Relaxed structures from a DFT study of an O vacancy in a stack of orthorhombic Hf0.5Zr0.5O2 between TiN(111) electrodes with 5.6 more O per nm²

They can include metastable forms and reference structures, such as a clean host or a free molecule. Learned potentials proposed many of the starting structures, and made any amorphous part.

A periodic cell (Hf36N60O161Ti80Zr36), relaxed in r2SCAN:
373
Lattice="15.1531 0 0 0 10.5307 0 -0.4786 1.3889 25.1728" pbc="T T T"
Ti 1.725 2.5 0.022
Ti 7.703 2.517 0.016
Ti 4.677 2.566 0.019
Ti 9.194 5.088 0.033
Ti 6.162 5.193 0.001
Ti 12.301 5.24 0.018
Ti 1.704 7.777 0.042
Ti 4.659 7.84 0.015
Ti 7.738 7.797 0.008
Ti 10.735 7.814 0.023
Ti 9.196 10.343 0.039
Ti 3.177 10.368 0.049
Ti 3.21 5.122 0.07
N 13.78 0.84 1.05
N 12.256 3.454 1.003
N 1.671 0.773 1.127
N 4.691 0.787 1.121
N 7.704 0.775 1.129
N 10.723 0.771 1.097
N 0.188 3.439 1.071
N 6.199 3.431 1.117
N 1.653 6.03 1.114
N 7.707 6.04 1.122
N 10.754 6.016 1.073
N 4.695 6.07 1.142
N 13.788 6.087 1.119
N 0.138 8.703 1.069
N 6.206 8.693 1.11
N 12.277 8.718 1.079
N 3.193 3.398 1.167
N 9.195 3.374 1.163
N 9.226 8.639 1.158
N 3.181 8.662 1.171
Ti 13.796 4.315 2.245
Ti 0.126 1.665 2.275
Ti 3.167 1.661 2.306
Ti 6.201 1.673 2.308
Ti 9.232 1.651 2.302
Ti 12.284 1.691 2.251
Ti 1.666 4.295 2.291
Ti 4.705 4.288 2.332
Ti 7.697 4.279 2.324
Ti 10.732 4.277 2.274
Ti 0.124 6.94 2.293
Ti 3.197 6.939 2.324
Ti 6.202 6.936 2.307
Ti 9.234 6.924 2.304
Ti 12.279 6.951 2.294
Ti 4.692 9.55 2.321
Ti 7.713 9.547 2.323
Ti 1.669 9.566 2.294
Ti 10.739 9.558 2.285
Ti 13.781 9.599 2.261
N 1.652 2.548 3.535
N 10.752 2.542 3.529
N 13.782 2.561 3.506
N 0.139 5.186 3.525
N 12.268 5.186 3.513
N 1.648 7.813 3.536
N 10.757 7.806 3.54
N 13.783 7.827 3.52
N 0.138 10.456 3.524
N 12.27 10.462 3.508
N 4.693 2.53 3.567
N 7.716 2.522 3.573
N 3.176 5.177 3.556
N 6.201 5.159 3.571
N 9.228 5.158 3.552
N 4.698 7.803 3.574
N 7.719 7.788 3.571
N 3.178 10.442 3.555
N 6.202 10.422 3.565
N 9.225 10.424 3.556
Ti 1.647 0.805 4.783
Ti 4.7 0.779 4.81
Ti 7.701 0.755 4.819
Ti 10.746 0.791 4.779
Ti 13.781 0.796 4.768
Ti 0.132 3.435 4.766
Ti 3.171 3.423 4.801
Ti 6.215 3.38 4.839
Ti 9.238 3.42 4.799
Ti 12.278 3.439 4.753
Ti 4.698 6.044 4.81
Ti 7.703 6.024 4.819
Ti 1.648 6.068 4.786
Ti 10.742 6.05 4.784
Ti 13.785 6.055 4.784
Ti 6.216 8.646 4.837
Ti 0.132 8.701 4.772
Ti 3.167 8.688 4.801
Ti 9.238 8.679 4.799
Ti 12.283 8.705 4.76
N 12.272 1.697 5.943
N 1.648 4.32 5.949
N 10.75 4.326 5.937
N 10.754 9.594 5.931
N 6.196 1.616 6.031
N 9.247 1.646 5.977
N 0.144 1.676 5.974
N 3.171 1.692 5.952
N 7.725 4.243 6.041
N 4.676 4.276 5.995
N 13.77 4.316 5.966
N 0.147 6.942 5.974
N 6.196 6.881 6.031
N 9.25 6.912 5.979
N 3.171 6.959 5.959
N 12.272 6.959 5.951
N 4.676 9.543 5.992
N 7.727 9.509 6.04
N 1.652 9.589 5.952
N 13.774 9.587 5.962
Ti 1.69 2.578 7.047
Ti 10.776 2.598 7.032
Ti 3.144 5.223 7.048
Ti 12.213 5.2 7.03
Ti 10.78 7.872 7.037
Ti 12.22 10.471 7.025
Ti 7.731 2.441 7.108
Ti 4.659 2.538 7.096
Ti 13.78 2.576 7.051
Ti 6.19 5.108 7.104
Ti 0.151 5.182 7.062
Ti 9.256 5.178 7.089
Ti 7.735 7.709 7.11
Ti 1.686 7.844 7.051
Ti 4.665 7.809 7.096
Ti 13.785 7.843 7.053
Ti 0.15 10.447 7.059
Ti 6.19 10.372 7.106
Ti 9.262 10.44 7.087
Ti 3.149 10.492 7.05
O 1.63 0.85 8.334
O 10.756 0.861 8.267
O 3.166 3.492 8.287
O 12.298 3.488 8.329
O 1.63 6.115 8.337
O 10.75 6.146 8.28
O 3.168 8.759 8.287
O 12.309 8.769 8.306
O 4.563 0.632 8.534
O 7.556 0.625 8.53
O 13.972 0.806 8.525
O 6.355 3.235 8.526
O 9.361 3.263 8.521
O -0.027 3.432 8.523
O 4.558 5.9 8.527
O 7.548 5.882 8.518
O 13.98 6.07 8.535
O 6.365 8.516 8.538
O 9.363 8.525 8.513
O -0.032 8.702 8.538
Hf 0.47 1.772 9.784
Hf 13.461 4.413 9.78
Hf 0.465 7.032 9.792
Hf 13.465 9.671 9.773
Hf 5.874 1.552 9.891
Hf 8.038 4.183 9.872
Hf 5.861 6.811 9.889
Hf 8.019 9.452 9.855
Hf 10.617 1.945 9.997
Hf 3.301 4.576 10.023
Hf 10.584 7.19 10.027
Hf 3.309 9.841 10.023
O 1.842 3.171 10.648
O 12.081 5.783 10.613
O 12.09 11.074 10.623
O 9.249 5.737 10.719
O 1.843 8.438 10.654
O 9.312 11.06 10.749
O 4.604 3.127 10.779
O 4.614 8.404 10.787
O 12.021 8.52 10.822
O 1.912 0.626 10.871
O 7.221 2.585 10.939
O 12.022 3.249 10.856
O 6.652 5.186 10.9
O 1.902 5.89 10.873
O 7.219 7.827 10.942
O 6.709 10.485 10.952
O 14.513 3.18 11.133
O 14.507 8.438 11.148
O 14.575 11.068 11.135
O 14.564 5.814 11.157
O 9.437 8.628 11.191
O 4.447 0.661 11.26
O 9.485 3.291 11.252
O 4.43 5.934 11.258
Zr 13.048 1.903 12.144
Zr 3.074 2.109 12.092
Zr 10.858 4.689 12.088
Zr 3.078 7.376 12.096
Zr 10.858 10.005 12.058
Zr 0.897 4.546 12.177
Zr 13.044 7.197 12.163
Zr 0.903 9.813 12.174
O 10.665 6.806 12.264
Zr 8.442 1.677 12.409
Zr 5.465 4.328 12.424
Zr 8.462 7.009 12.42
Zr 5.459 9.611 12.446
O 1.653 3.058 13.441
O 11.823 3.19 13.401
O 12.398 5.634 13.379
O 2.13 5.84 13.439
O 7.077 5.763 13.417
O 6.898 8.389 13.442
O 11.907 8.53 13.42
O 12.298 10.972 13.418
O 2.112 11.101 13.448
O 6.871 3.117 13.457
O 1.653 8.328 13.451
O 7.026 11.019 13.46
O 4.318 2.658 13.691
O 4.335 7.929 13.694
O 9.606 10.528 13.662
O 9.655 5.199 13.76
O 14.199 2.432 13.877
O -0.194 5.056 13.927
O 14.206 7.688 13.885
O -0.235 10.342 13.89
O 9.215 2.565 14.073
O 4.709 5.234 14.096
O 9.211 7.86 14.126
O 4.684 10.505 14.115
Hf 10.908 1.588 14.61
Hf 10.941 6.865 14.576
Hf 0.721 1.557 14.706
Hf 5.82 1.631 14.74
Hf 3.02 4.233 14.674
Hf 8.1 4.24 14.718
Hf 13.252 4.175 14.66
Hf 0.734 6.814 14.704
Hf 5.845 6.884 14.725
Hf 3.015 9.492 14.68
Hf 8.099 9.529 14.732
Hf 13.254 9.475 14.698
O 11.848 2.945 15.904
O 12.194 5.586 15.859
O 11.857 8.211 15.906
O 12.191 10.85 15.925
O 1.76 2.925 15.959
O 6.787 2.993 16.007
O 2.107 5.58 15.983
O 7.133 5.623 15.969
O 1.753 8.203 15.976
O 6.798 8.263 15.996
O 2.08 10.837 15.988
O 7.126 10.897 15.988
O 9.831 6.344 16.336
O -0.306 1.032 16.445
O 9.812 1.058 16.36
O 4.128 3.698 16.399
O 14.213 3.685 16.435
O 14.255 8.943 16.447
O 4.118 8.961 16.414
O 4.775 1.117 16.514
O 9.148 3.729 16.46
O -0.266 6.298 16.452
O 4.785 6.391 16.489
O 9.145 9.02 16.487
Zr 8.198 1.947 17.244
Zr 13.198 1.936 17.209
Zr 10.828 4.589 17.16
Zr 8.224 7.204 17.244
Zr 13.238 7.179 17.205
Zr 10.823 9.842 17.221
Zr 3.114 1.961 17.289
Zr 0.685 4.565 17.294
Zr 5.745 4.593 17.269
Zr 3.112 7.202 17.28
Zr 0.72 9.842 17.296
Zr 5.749 9.848 17.262
O 12.189 5.86 18.433
O 11.85 3.243 18.47
O 7.12 5.91 18.527
O 11.859 8.492 18.473
O 12.186 11.149 18.527
O 7.141 11.162 18.535
O 1.77 3.285 18.591
O 6.809 3.282 18.584
O 1.988 5.902 18.569
O 6.791 8.539 18.588
O 1.779 8.554 18.591
O 2.064 11.186 18.59
O 14.308 2.616 18.884
O 9.768 5.211 18.857
O 14.261 7.824 18.932
O 4.155 2.599 19.023
O 9.208 2.558 18.966
O 4.673 5.227 18.968
O 9.209 7.835 18.96
O 4.148 7.851 19.019
O -0.329 10.474 19.017
O 4.718 10.478 18.989
O 9.794 10.454 18.957
Hf 13.19 4.311 19.67
Hf 10.885 6.908 19.727
Hf 0.7 1.688 19.822
Hf 5.815 1.673 19.774
Hf 10.845 1.67 19.775
Hf 8.209 4.31 19.791
Hf 5.811 6.939 19.781
Hf 0.7 6.969 19.797
Hf 8.175 9.547 19.801
Hf 13.158 9.532 19.765
Hf 3.136 9.562 19.847
Hf 3.084 4.302 19.857
O 12.155 5.591 20.924
O 11.844 2.966 21.045
O 11.816 8.247 21.03
O 7.096 5.573 21.074
O 7.106 10.85 21.08
O 12.194 10.915 21.128
O 1.699 2.979 21.182
O 6.76 2.977 21.188
O 2.072 5.638 21.177
O 6.798 8.211 21.206
O 1.684 8.254 21.203
O 2.113 10.875 21.175
O 14.221 3.629 21.299
O 9.693 6.234 21.275
O -0.399 6.294 21.342
O 9.227 3.608 21.428
O 4.723 6.275 21.408
O 14.177 8.941 21.403
O 4.743 11.549 21.418
O 9.725 11.511 21.39
O 4.119 3.638 21.544
O 4.135 8.873 21.548
O 9.214 8.874 21.467
O -0.322 11.544 21.506
Zr 8.193 1.919 22.24
Zr 10.814 9.807 22.227
Zr 3.151 1.916 22.274
Zr 13.273 2.069 22.342
Zr 0.462 4.687 22.341
Zr 10.84 4.665 22.285
Zr 3.14 7.109 22.324
Zr 8.217 7.083 22.287
Zr 0.593 9.804 22.268
Zr 5.692 4.674 22.393
Zr 5.691 9.919 22.399
Zr 13.256 7.237 22.515
O 11.696 6.247 23.31
O 14.062 5.466 23.588
O 11.831 3.188 23.729
O 7.008 5.82 23.749
O 11.845 8.765 23.716
O -0.304 3.005 23.8
O 9.541 5.302 23.779
O -0.262 8.386 23.804
O 7.17 11.002 23.775
O 5.716 3.182 23.904
O 1.444 5.692 23.902
O 4.214 5.703 23.856
O 5.712 8.466 23.925
O 1.219 10.904 23.927
O 4.216 10.951 23.857
O 13.312 11.148 23.872
O 8.652 2.842 23.992
O 2.728 2.964 23.98
O 8.715 8.182 23.976
O 2.714 8.269 23.976
O 10.216 10.886 23.954
Ti 13.383 3.992 25.077
Ti -0.361 6.609 25.096
Ti 13.302 9.205 25.103
Ti -0.304 11.877 25.142
Ti 11.771 11.865 25.148
Ti 10.175 3.905 25.164
Ti 5.714 11.842 25.162

A periodic cell (Hf36N60O161Ti80Zr36, net moment 0.9 μB), relaxed in HSE06:
373
Lattice="15.1531 0 0 0 10.5307 0 -0.4786 1.3889 25.1728" pbc="T T T"
Ti 10.676 2.46 0.032
Ti 10.773 7.766 0.034
Ti 12.259 10.429 0.023
Ti 7.685 2.414 0.081
Ti 1.724 2.507 0.077
Ti 3.223 5.067 0.079
Ti 9.22 5.065 0.054
Ti 12.318 5.185 0.068
Ti 7.706 7.698 0.06
Ti 1.703 7.785 0.088
Ti 3.197 10.323 0.063
Ti 9.236 10.344 0.077
N 1.678 0.737 1.125
N 10.749 0.747 1.145
N 4.714 0.764 1.131
N 13.767 0.847 1.085
N 0.195 3.446 1.095
N 6.197 3.412 1.125
N 12.251 3.44 1.053
N 1.67 6.005 1.117
N 4.715 6.047 1.147
N 10.775 5.99 1.099
N 0.137 8.693 1.083
N 6.207 8.678 1.123
N 12.289 8.694 1.095
N 7.75 0.724 1.175
N 9.188 3.338 1.183
N 3.189 3.388 1.202
N 7.757 5.993 1.157
N 13.782 6.076 1.184
N 9.222 8.607 1.158
N 3.167 8.652 1.2
Ti 13.803 9.585 2.25
Ti 6.261 1.607 2.334
Ti 9.249 1.636 2.307
Ti 0.158 1.662 2.283
Ti 3.181 1.675 2.278
Ti 12.273 1.714 2.262
Ti 1.7 4.317 2.318
Ti 7.678 4.315 2.32
Ti 10.729 4.293 2.274
Ti 13.826 4.306 2.254
Ti 0.152 6.923 2.311
Ti 6.267 6.881 2.325
Ti 9.26 6.9 2.295
Ti 3.223 6.957 2.295
Ti 12.279 6.973 2.285
Ti 4.676 9.461 2.344
Ti 1.714 9.584 2.333
Ti 7.696 9.583 2.334
Ti 10.749 9.57 2.272
Ti 4.697 4.203 2.366
N 1.671 2.544 3.531
N 10.761 2.518 3.536
N 13.787 2.558 3.508
N 0.16 5.174 3.531
N 12.274 5.178 3.522
N 1.664 7.805 3.529
N 10.768 7.784 3.534
N 13.79 7.823 3.521
N 0.157 10.44 3.521
N 12.285 10.45 3.512
N 4.708 2.518 3.569
N 7.722 2.501 3.57
N 6.2 5.131 3.574
N 9.218 5.145 3.562
N 3.193 5.162 3.555
N 4.711 7.786 3.579
N 7.727 7.768 3.567
N 3.191 10.425 3.553
N 6.201 10.394 3.57
N 9.223 10.402 3.561
Ti 10.754 0.75 4.786
Ti 1.628 0.785 4.794
Ti 4.677 0.77 4.77
Ti 13.799 0.778 4.765
Ti 0.132 3.416 4.775
Ti 3.187 3.378 4.838
Ti 9.275 3.391 4.789
Ti 12.293 3.409 4.772
Ti 1.635 6.047 4.802
Ti 4.68 6.034 4.767
Ti 7.699 5.98 4.85
Ti 10.75 6.011 4.788
Ti 13.801 6.038 4.788
Ti 3.178 8.642 4.84
Ti 9.27 8.643 4.786
Ti 0.119 8.689 4.779
Ti 12.297 8.676 4.779
Ti 7.7 0.707 4.857
Ti 6.242 3.361 4.851
Ti 6.235 8.627 4.851
N 0.151 1.688 5.945
N 3.17 1.674 5.919
N 12.265 1.7 5.925
N 1.671 4.327 5.94
N 10.763 4.316 5.9
N 13.775 4.317 5.946
N 3.183 6.942 5.928
N 0.161 6.958 5.948
N 12.267 6.965 5.932
N 1.671 9.594 5.945
N 10.761 9.583 5.895
N 13.775 9.589 5.941
N 6.183 1.594 6.012
N 9.248 1.63 5.966
N 7.759 4.237 6.015
N 4.699 4.277 5.98
N 6.189 6.853 6.011
N 9.251 6.893 5.967
N 4.697 9.546 5.972
N 7.761 9.502 6.014
Ti 1.704 2.58 7.006
Ti 10.756 2.604 7.001
Ti 13.795 2.572 7.028
Ti 0.151 5.2 7.044
Ti 3.181 5.234 7.019
Ti 12.217 5.208 6.988
Ti 1.708 7.84 7.015
Ti 13.805 7.842 7.029
Ti 10.761 7.876 7.005
Ti 0.151 10.467 7.038
Ti 3.194 10.504 7.019
Ti 12.226 10.478 6.983
Ti 4.669 2.506 7.107
Ti 7.726 2.462 7.072
Ti 6.193 5.068 7.114
Ti 9.272 5.148 7.097
Ti 7.732 7.735 7.072
Ti 4.688 7.783 7.104
Ti 6.195 10.338 7.107
Ti 9.276 10.41 7.1
O 1.626 0.868 8.314
O 10.757 0.857 8.257
O 3.175 3.49 8.271
O 12.309 3.498 8.302
O 1.629 6.129 8.32
O 10.754 6.137 8.269
O 3.173 8.759 8.271
O 12.318 8.777 8.28
O 4.557 0.622 8.53
O 7.529 0.581 8.517
O 13.988 0.771 8.52
O 6.367 3.196 8.509
O 9.36 3.249 8.514
O -0.047 3.398 8.518
O 7.523 5.837 8.508
O 4.552 5.885 8.527
O 13.997 6.035 8.53
O 6.377 8.473 8.522
O 9.362 8.506 8.508
O -0.052 8.669 8.534
Hf 0.469 1.754 9.775
Hf 13.456 4.392 9.77
Hf 0.466 7.015 9.784
Hf 13.459 9.65 9.761
Hf 5.875 1.528 9.885
Hf 8.039 4.164 9.871
Hf 5.863 6.785 9.885
Hf 8.02 9.428 9.853
Hf 10.615 1.917 10.002
Hf 3.299 4.554 10.023
Hf 10.585 7.168 10.025
Hf 3.304 9.818 10.024
O 12.078 5.761 10.626
O 12.088 11.054 10.634
O 1.837 3.154 10.654
O 9.246 5.722 10.727
O 1.837 8.421 10.661
O 4.606 3.112 10.787
O 4.614 8.387 10.793
O 12.017 8.499 10.816
O 9.304 11.041 10.758
O 1.907 0.606 10.867
O 7.244 2.541 10.919
O 12.018 3.227 10.851
O 6.635 5.144 10.893
O 1.9 5.87 10.867
O 7.24 7.786 10.925
O 6.683 10.439 10.933
O 14.504 3.163 11.125
O 14.567 5.798 11.148
O 14.498 8.42 11.139
O 14.575 11.053 11.13
O 9.492 3.281 11.249
O 9.444 8.615 11.189
O 4.437 0.651 11.254
O 4.424 5.923 11.254
Zr 13.04 1.895 12.147
Zr 3.071 2.106 12.092
Zr 10.857 4.682 12.092
Zr 3.075 7.373 12.097
Zr 10.852 10.002 12.062
Zr 0.899 4.541 12.176
Zr 13.035 7.191 12.165
Zr 0.902 9.808 12.175
O 10.665 6.794 12.256
Zr 8.455 1.68 12.412
Zr 5.441 4.329 12.426
Zr 8.47 7.005 12.419
Zr 5.439 9.611 12.443
O 1.649 3.057 13.437
O 6.865 3.126 13.444
O 11.828 3.193 13.396
O 12.382 5.64 13.389
O 2.111 5.842 13.432
O 7.071 5.773 13.412
O 1.651 8.328 13.448
O 6.89 8.397 13.429
O 11.906 8.527 13.412
O 7.024 11.027 13.448
O 12.286 10.972 13.421
O 2.095 11.102 13.441
O 4.317 2.669 13.681
O 9.64 5.21 13.741
O 4.332 7.94 13.682
O 9.595 10.54 13.653
O 14.188 2.434 13.869
O -0.202 5.057 13.911
O 14.198 7.691 13.87
O -0.243 10.343 13.879
O 9.214 2.577 14.064
O 4.697 5.245 14.084
O 9.209 7.871 14.109
O 4.676 10.514 14.101
Hf 10.902 1.594 14.617
Hf 10.931 6.867 14.582
Hf 0.709 1.559 14.708
Hf 5.817 1.636 14.733
Hf 3.011 4.238 14.673
Hf 8.09 4.247 14.715
Hf 13.248 4.18 14.668
Hf 0.722 6.817 14.704
Hf 5.839 6.891 14.72
Hf 3.007 9.499 14.678
Hf 8.088 9.532 14.726
Hf 13.246 9.474 14.701
O 11.857 2.943 15.909
O 12.166 5.579 15.872
O 11.868 8.204 15.906
O 12.166 10.846 15.933
O 1.773 2.918 15.953
O 6.791 2.998 16.002
O 2.079 5.579 15.984
O 7.111 5.628 15.968
O 1.761 8.198 15.977
O 6.801 8.268 15.989
O 2.051 10.832 15.986
O 7.107 10.902 15.985
O 9.806 6.351 16.338
O 14.82 1.035 16.443
O 9.79 1.068 16.365
O 4.129 3.708 16.397
O 14.225 3.682 16.434
O -0.3 6.298 16.441
O 14.262 8.941 16.444
O 4.119 8.971 16.411
O 4.754 1.127 16.502
O 9.15 3.736 16.457
O 4.763 6.401 16.483
O 9.149 9.025 16.481
Zr 8.19 1.969 17.247
Zr 13.192 1.954 17.223
Zr 10.807 4.61 17.178
Zr 8.213 7.225 17.247
Zr 13.228 7.194 17.221
Zr 10.804 9.863 17.235
Zr 3.112 1.984 17.292
Zr 0.67 4.592 17.3
Zr 5.731 4.614 17.269
Zr 3.107 7.224 17.284
Zr 0.702 9.861 17.302
Zr 5.734 9.871 17.259
O 12.168 5.885 18.446
O 11.836 3.268 18.471
O 7.104 5.931 18.518
O 11.846 8.515 18.47
O 7.127 11.186 18.531
O 12.167 11.174 18.531
O 1.753 3.314 18.584
O 6.796 3.305 18.574
O 1.975 5.932 18.566
O 1.766 8.582 18.593
O 6.776 8.561 18.57
O 2.05 11.214 18.582
O 14.282 2.639 18.897
O 9.751 5.234 18.87
O 14.246 7.857 18.933
O 4.138 2.63 19.019
O 9.189 2.583 18.968
O 4.659 5.253 18.957
O 4.13 7.882 19.014
O 9.185 7.858 18.962
O -0.341 10.503 19.014
O 4.707 10.507 18.977
O 9.781 10.479 18.965
Hf 13.16 4.335 19.693
Hf 10.86 6.931 19.747
Hf 0.689 1.713 19.823
Hf 5.803 1.702 19.774
Hf 10.83 1.698 19.785
Hf 8.187 4.327 19.808
Hf 0.683 6.994 19.804
Hf 5.796 6.96 19.772
Hf 3.125 9.597 19.848
Hf 8.148 9.571 19.804
Hf 13.141 9.555 19.774
Hf 3.065 4.334 19.861
O 12.115 5.615 20.94
O 11.848 2.998 21.046
O 11.8 8.288 21.024
O 7.068 5.609 21.074
O 7.08 10.886 21.088
O 12.177 10.952 21.137
O 1.711 3.01 21.17
O 6.772 3.005 21.174
O 2.047 5.681 21.184
O 6.792 8.245 21.177
O 1.681 8.293 21.213
O 2.095 10.911 21.176
O 14.222 3.662 21.317
O 9.668 6.272 21.317
O 9.224 3.642 21.447
O 4.699 6.307 21.399
O 14.727 6.334 21.352
O 14.169 8.978 21.413
O 4.714 11.584 21.41
O 9.708 11.551 21.408
O 4.118 3.673 21.548
O 9.192 8.913 21.476
O -0.33 11.577 21.516
O 4.128 8.909 21.554
Zr 10.795 9.852 22.228
Zr 3.141 1.971 22.265
Zr 8.177 1.954 22.253
Zr 13.272 2.111 22.341
Zr 10.822 4.709 22.322
Zr 8.18 7.148 22.279
Zr 3.14 7.164 22.311
Zr 0.581 9.841 22.275
Zr 5.675 4.732 22.418
Zr 0.429 4.753 22.368
Zr 5.668 9.987 22.427
Zr 13.233 7.299 22.546
O 11.685 6.311 23.342
O 14.069 5.539 23.601
O 11.911 8.868 23.647
O 11.861 3.235 23.721
O 7.004 5.876 23.725
O -0.285 3.071 23.815
O 9.583 5.267 23.842
O 4.23 5.714 23.838
O -0.221 8.413 23.805
O 4.232 10.958 23.844
O 7.136 11.05 23.769
O 5.745 3.215 23.887
O 1.463 5.661 23.92
O 5.733 8.493 23.904
O 1.244 10.885 23.933
O 13.34 11.232 23.888
O 8.661 2.821 24.013
O 2.753 2.944 24.007
O 2.743 8.243 24.002
O 8.719 8.154 23.985
O 10.225 10.883 23.979
Ti 13.382 4.009 25.074
Ti -0.381 6.642 25.112
Ti 5.712 6.653 25.143
Ti 13.309 9.132 25.088
Ti -0.318 11.876 25.136
Ti 5.738 11.904 25.137
Ti 4.196 3.996 25.165
Ti 4.174 9.266 25.168
